Relaxed crystal structures

Cs2Ag3HfF12 (C2), relaxed in r2SCAN:
{"group": "C2", "cell": {"a": 12.804, "b": 7.634, "c": 8.346, "beta": 120.74}, "sites": [["Cs", "4c", 0.1185, 0, 0.3308], ["Ag", "2a", 0, 0.5287, 0], ["Ag", "4c", 0.2468, 0.2905, 0.0044], ["Hf", "2b", 0, 0.565, 0.5], ["F", "4c", 0.0822, 0.5727, 0.3505], ["F", "4c", 0.1108, 0.76, 0.654], ["F", "4c", 0.1196, 0.3847, 0.6662], ["F", "4c", 0.1278, 0.7268, 0.0746], ["F", "4c", 0.1291, 0.3293, 0.1071], ["F", "4c", 0.1726, 0.0394, 0.9362]]}

LiAg4Fe3F14 (R-3m), relaxed in r2SCAN:
{"group": "R-3m", "cell": {"a": 7.46, "c": 18.011}, "sites": [["Ag", "3a", 0, 0, 0], ["Ag", "9d", 0.5, 0, 0.5], ["Li", "3b", 0, 0, 0.5], ["Fe", "9e", 0.5, 0, 0], ["F", "18h", 0.2076, 0.7924, 0.9809], ["F", "18h", 0.4667, 0.5333, 0.1017], ["F", "6c", 0, 0, 0.1233]]}

K4Ag3SnF14 (R-3m), relaxed in r2SCAN:
{"group": "R-3m", "cell": {"a": 7.822, "c": 21.21}, "sites": [["K", "3a", 0, 0, 0], ["K", "9d", 0.5, 0, 0.5], ["Sn", "3b", 0, 0, 0.5], ["Ag", "9e", 0.5, 0, 0], ["F", "18h", 0.2064, 0.7936, 0.9763], ["F", "18h", 0.4547, 0.5453, 0.115], ["F", "6c", 0, 0, 0.1189]]}

Ag3ZnFe3F14 (R-3m), relaxed in r2SCAN:
{"group": "R-3m", "cell": {"a": 7.415, "c": 18.295}, "sites": [["Ag", "9d", 0.5, 0, 0.5], ["Zn", "3b", 0, 0, 0.5], ["Fe", "9e", 0.5, 0, 0], ["F", "18h", 0.2104, 0.7896, 0.9798], ["F", "18h", 0.4613, 0.5387, 0.1017], ["F", "6c", 0, 0, 0.1418]]}

Ag3CdFe3F14 (R-3m), relaxed in r2SCAN:
{"group": "R-3m", "cell": {"a": 7.464, "c": 19.169}, "sites": [["Ag", "9d", 0.5, 0, 0.5], ["Cd", "3b", 0, 0, 0.5], ["Fe", "9e", 0.5, 0, 0], ["F", "18h", 0.2112, 0.7888, 0.9851], ["F", "18h", 0.4718, 0.5282, 0.0982], ["F", "6c", 0, 0, 0.1447]]}

Ag5Fe3F14 (R-3m), relaxed in r2SCAN:
{"group": "R-3m", "cell": {"a": 7.559, "c": 18.656}, "sites": [["Ag", "3a", 0, 0, 0], ["Ag", "9d", 0.5, 0, 0.5], ["Ag", "3b", 0, 0, 0.5], ["Fe", "9e", 0.5, 0, 0], ["F", "18h", 0.2093, 0.7907, 0.9957], ["F", "18h", 0.4934, 0.5066, 0.1013], ["F", "6c", 0, 0, 0.1192]]}

Ag5Co3F14 (R-3m), relaxed in r2SCAN:
{"group": "R-3m", "cell": {"a": 7.521, "c": 18.219}, "sites": [["Ag", "3a", 0, 0, 0], ["Ag", "9d", 0.5, 0, 0.5], ["Ag", "3b", 0, 0, 0.5], ["Co", "9e", 0.5, 0, 0], ["F", "18h", 0.2056, 0.7944, 0.9929], ["F", "18h", 0.4914, 0.5086, 0.1018], ["F", "6c", 0, 0, 0.1263]]}

CsAg2Fe3F12 (P1), relaxed in r2SCAN:
{"group": "P1", "cell": {"a": 7.349, "b": 7.37, "c": 7.387, "alpha": 61.44, "beta": 61.42, "gamma": 61.49}, "sites": [["Cs", "1a", 0, 0, 0], ["Ag", "1a", 0.29, 0.2894, 0.2922], ["Ag", "1a", 0.6028, 0.6087, 0.6133], ["Fe", "1a", 0.1031, 0.6119, 0.6179], ["Fe", "1a", 0.605, 0.1103, 0.6186], ["Fe", "1a", 0.6053, 0.6135, 0.1157], ["F", "1a", 0.0063, 0.4927, 0.511], ["F", "1a", 0.2039, 0.7213, 0.719], ["F", "1a", 0.312, 0.6885, 0.3244], ["F", "1a", 0.3145, 0.3215, 0.6981], ["F", "1a", 0.4804, 0.0079, 0.5219], ["F", "1a", 0.4881, 0.5119, 0.0098], ["F", "1a", 0.5214, 0.9012, 0.9066], ["F", "1a", 0.6796, 0.3137, 0.3188], ["F", "1a", 0.7129, 0.7112, 0.2225], ["F", "1a", 0.7176, 0.2148, 0.7134], ["F", "1a", 0.8877, 0.8952, 0.5243], ["F", "1a", 0.8889, 0.5259, 0.9021]]}

KAg4Fe3F14 (R-3m), relaxed in r2SCAN:
{"group": "R-3m", "cell": {"a": 7.552, "c": 19.234}, "sites": [["K", "3a", 0, 0, 0], ["Ag", "9d", 0.5, 0, 0.5], ["Ag", "3b", 0, 0, 0.5], ["Fe", "9e", 0.5, 0, 0], ["F", "18h", 0.2083, 0.7917, 0.9933], ["F", "18h", 0.4885, 0.5115, 0.0977], ["F", "6c", 0, 0, 0.1323]]}

Cs2Ag4CdFe6F26 (R-3m), relaxed in r2SCAN:
{"group": "R-3m", "cell": {"a": 7.507, "c": 37.029}, "sites": [["Cd", "3a", 0, 0, 0], ["Ag", "3b", 0, 0, 0.5], ["Ag", "9e", 0.5, 0, 0], ["Cs", "6c", 0, 0, 0.1954], ["Fe", "18h", 0.1657, 0.8343, 0.0854], ["F", "18h", 0.1422, 0.8578, 0.0339], ["F", "18h", 0.1731, 0.8269, 0.1358], ["F", "18h", 0.8733, 0.1267, 0.0887], ["F", "18h", 0.4556, 0.5444, 0.0806], ["F", "6c", 0, 0, 0.3197]]}

Ag5Fe3F14 (R-3m), relaxed in HSE06:
{"group": "R-3m", "cell": {"a": 7.596, "c": 19.371}, "sites": [["Ag", "3a", 0, 0, 0], ["Ag", "9d", 0.5, 0, 0.5], ["Ag", "3b", 0, 0, 0.5], ["Fe", "9e", 0.5, 0, 0], ["F", "18h", 0.2106, 0.7894, 0.9954], ["F", "18h", 0.4919, 0.5081, 0.097], ["F", "6c", 0, 0, 0.118]]}

Cs2Ag4CdFe6F26 (C2/m), relaxed in r2SCAN:
{"group": "C2/m", "cell": {"a": 12.939, "b": 7.505, "c": 12.938, "beta": 108.15}, "sites": [["Ag", "2a", 0, 0, 0], ["Cd", "2b", 0, 0.5, 0], ["Ag", "2d", 0, 0.5, 0.5], ["Ag", "4e", 0.25, 0.25, 0], ["Cs", "4i", 0.1857, 0, 0.5891], ["Fe", "4i", 0.2529, 0, 0.2556], ["Fe", "8j", 0.0044, 0.2486, 0.257], ["F", "4i", 0.1876, 0, 0.1017], ["F", "8j", 0.9718, 0.2681, 0.1014], ["F", "4i", 0.3127, 0, 0.4082], ["F", "8j", 0.0345, 0.2281, 0.4067], ["F", "4i", 0.9565, 0, 0.2334], ["F", "8j", 0.1531, 0.1873, 0.2683], ["F", "4i", 0.5499, 0, 0.2713], ["F", "8j", 0.8542, 0.3153, 0.241], ["F", "4i", 0.3232, 0, 0.946]]}

Cs2Ag4CdFe6F26 (Cm), relaxed in r2SCAN:
{"group": "Cm", "cell": {"a": 12.946, "b": 7.458, "c": 12.93, "beta": 106.94}, "sites": [["Ag", "2a", 0, 0, 0], ["Fe", "2a", 0.508, 0, 0.0003], ["Ag", "2a", 0.5024, 0, 0.5012], ["Ag", "4b", 0.263, 0.2496, 0.0069], ["Cs", "2a", 0.1858, 0, 0.5717], ["Cs", "2a", 0.8175, 0, 0.4185], ["Cd", "2a", 0.2593, 0, 0.2502], ["Fe", "2a", 0.7468, 0, 0.7501], ["Fe", "4b", 0.0095, 0.247, 0.2551], ["Fe", "4b", 0.9964, 0.2485, 0.7465], ["F", "2a", 0.1829, 0, 0.0725], ["F", "2a", 0.8172, 0, 0.9038], ["F", "4b", 1.001, 0.3088, 0.1001], ["F", "4b", 0.0131, 0.3045, 0.898], ["F", "2a", 0.3259, 0, 0.4237], ["F", "2a", 0.6799, 0, 0.6001], ["F", "4b", 0.0148, 0.1989, 0.3971], ["F", "4b", 0.9843, 0.2039, 0.6042], ["F", "2a", 0.9918, 0, 0.2016], ["F", "2a", 0.0385, 0, 0.7945], ["F", "4b", 0.1606, 0.2275, 0.282], ["F", "4b", 0.8461, 0.1864, 0.7306], ["F", "2a", 0.5247, 0, 0.2901], ["F", "2a", 0.4522, 0, 0.712], ["F", "4b", 0.8549, 0.2722, 0.2084], ["F", "4b", 0.1493, 0.3138, 0.775], ["F", "2a", 0.3543, 0, 0.9505], ["F", "2a", 0.6612, 0, 0.0402]]}
